Relaxed structures: Fm-3m Pt(100) on Fm-3m ThSe(100)

9 cells of Pt(100) on 4 of ThSe(100), with [01-1] along [011]; the film is strained by +0.4% and +0.4% in the plane and −0.6% along its normal. The learned potential PET-MAD placed the film on the substrate, for up to three pairs of terminations. DFT then relaxed up to 6 Å on each side of the interface, with the rest of the substrate held and the rest of the film rigid, and the same atoms of each slab alone.

The interface (Pt54Se16Th16), relaxed in r2SCAN+rVV10:
86
Lattice="8.3811 0 0 0 8.3811 0 0 0 35.84" pbc="T T F"
Se 0.02 4.12 6.826
Se 4.21 4.12 6.826
Se 0.02 8.31 6.826
Se 4.21 8.31 6.826
Th 2.115 2.022 7.433
Th 6.306 2.022 7.433
Th 2.115 6.213 7.433
Th 6.306 6.213 7.433
Th 0.011 4.158 9.921
Th 4.202 4.158 9.921
Th 0.011 8.348 9.921
Th 4.202 8.348 9.921
Se 2.107 2.063 10.287
Se 6.298 2.063 10.287
Se 2.107 6.253 10.287
Se 6.298 6.253 10.287
Se 0.006 0.01 13.101
Th 2.115 2.122 13.105
Th 6.274 2.118 13.113
Th 2.111 6.279 13.112
Th 6.277 6.283 13.12
Se 4.193 0.007 13.2
Se 0.002 4.198 13.201
Se 4.196 4.201 13.254
Se 2.061 2.058 15.992
Se 6.348 2.053 16.004
Se 2.058 6.343 16.001
Se 6.352 6.35 16.013
Th 4.199 0.011 17.177
Th 0.015 4.195 17.177
Th 0.049 0.031 17.277
Th 4.182 4.184 17.311
Pt 8.335 2.626 19.31
Pt 2.717 2.731 19.264
Pt 5.565 2.73 19.279
Pt 2.716 5.58 19.275
Pt 5.565 5.58 19.29
Pt 2.604 8.348 19.298
Pt 8.334 5.658 19.359
Pt 5.635 8.347 19.372
Pt 8.301 8.327 19.855
Pt 4.127 1.358 21.328
Pt 1.344 4.146 21.327
Pt 6.939 4.146 21.331
Pt 4.137 4.152 21.296
Pt 4.127 6.953 21.332
Pt 1.407 1.422 21.485
Pt 6.862 1.436 21.501
Pt 1.416 6.881 21.496
Pt 6.853 6.867 21.512
Pt 2.758 2.774 23.351
Pt 5.512 2.776 23.357
Pt 8.33 2.776 23.371
Pt 2.759 5.529 23.355
Pt 5.51 5.526 23.362
Pt 8.331 5.525 23.372
Pt 2.759 8.345 23.371
Pt 5.508 8.345 23.372
Pt 8.325 8.342 23.387
Pt 1.342 1.358 25.286
Pt 4.135 1.358 25.286
Pt 6.929 1.358 25.286
Pt 1.342 4.152 25.286
Pt 4.135 4.152 25.286
Pt 6.929 4.152 25.286
Pt 1.342 6.945 25.286
Pt 4.135 6.945 25.286
Pt 6.929 6.945 25.286
Pt 2.74 2.754 27.234
Pt 5.533 2.754 27.234
Pt 8.327 2.754 27.234
Pt 2.74 5.548 27.234
Pt 5.533 5.548 27.234
Pt 8.327 5.548 27.234
Pt 2.74 8.342 27.234
Pt 5.533 8.342 27.234
Pt 8.327 8.342 27.234
Pt 1.344 1.36 29.135
Pt 4.137 1.36 29.135
Pt 6.931 1.36 29.135
Pt 1.344 4.154 29.135
Pt 4.137 4.154 29.135
Pt 6.931 4.154 29.135
Pt 1.344 6.947 29.135
Pt 4.137 6.947 29.135
Pt 6.931 6.947 29.135

The strained slab of Fm-3m Pt(100) alone (Pt54), relaxed in r2SCAN+rVV10:
54
Lattice="8.3811 0 0 0 8.3811 0 0 0 23.04" pbc="T T F"
Pt 2.754 2.761 6.712
Pt 5.548 2.761 6.713
Pt 8.341 2.761 6.712
Pt 2.754 5.555 6.713
Pt 5.548 5.555 6.713
Pt 8.341 5.555 6.713
Pt 2.754 8.349 6.713
Pt 5.548 8.348 6.713
Pt 8.341 8.348 6.712
Pt 1.357 1.364 8.626
Pt 4.151 1.365 8.627
Pt 6.945 1.364 8.627
Pt 1.357 4.158 8.626
Pt 4.151 4.158 8.627
Pt 6.945 4.158 8.627
Pt 1.357 6.952 8.626
Pt 4.151 6.952 8.627
Pt 6.945 6.952 8.627
Pt 2.754 2.76 10.562
Pt 5.547 2.76 10.563
Pt 8.341 2.76 10.562
Pt 2.754 5.554 10.562
Pt 5.547 5.554 10.563
Pt 8.341 5.554 10.562
Pt 2.754 8.348 10.562
Pt 5.547 8.348 10.562
Pt 8.341 8.348 10.562
Pt 1.357 1.363 12.492
Pt 4.15 1.363 12.492
Pt 6.944 1.363 12.492
Pt 1.357 4.157 12.492
Pt 4.15 4.157 12.492
Pt 6.944 4.157 12.492
Pt 1.357 6.95 12.492
Pt 4.15 6.95 12.492
Pt 6.944 6.95 12.492
Pt 2.755 2.759 14.441
Pt 5.548 2.759 14.441
Pt 8.342 2.759 14.441
Pt 2.755 5.553 14.441
Pt 5.548 5.553 14.441
Pt 8.342 5.553 14.441
Pt 2.755 8.347 14.441
Pt 5.548 8.347 14.441
Pt 8.342 8.347 14.441
Pt 1.359 1.365 16.341
Pt 4.152 1.365 16.341
Pt 6.946 1.365 16.341
Pt 1.359 4.159 16.341
Pt 4.152 4.159 16.341
Pt 6.946 4.159 16.341
Pt 1.359 6.952 16.341
Pt 4.152 6.952 16.341
Pt 6.946 6.952 16.341
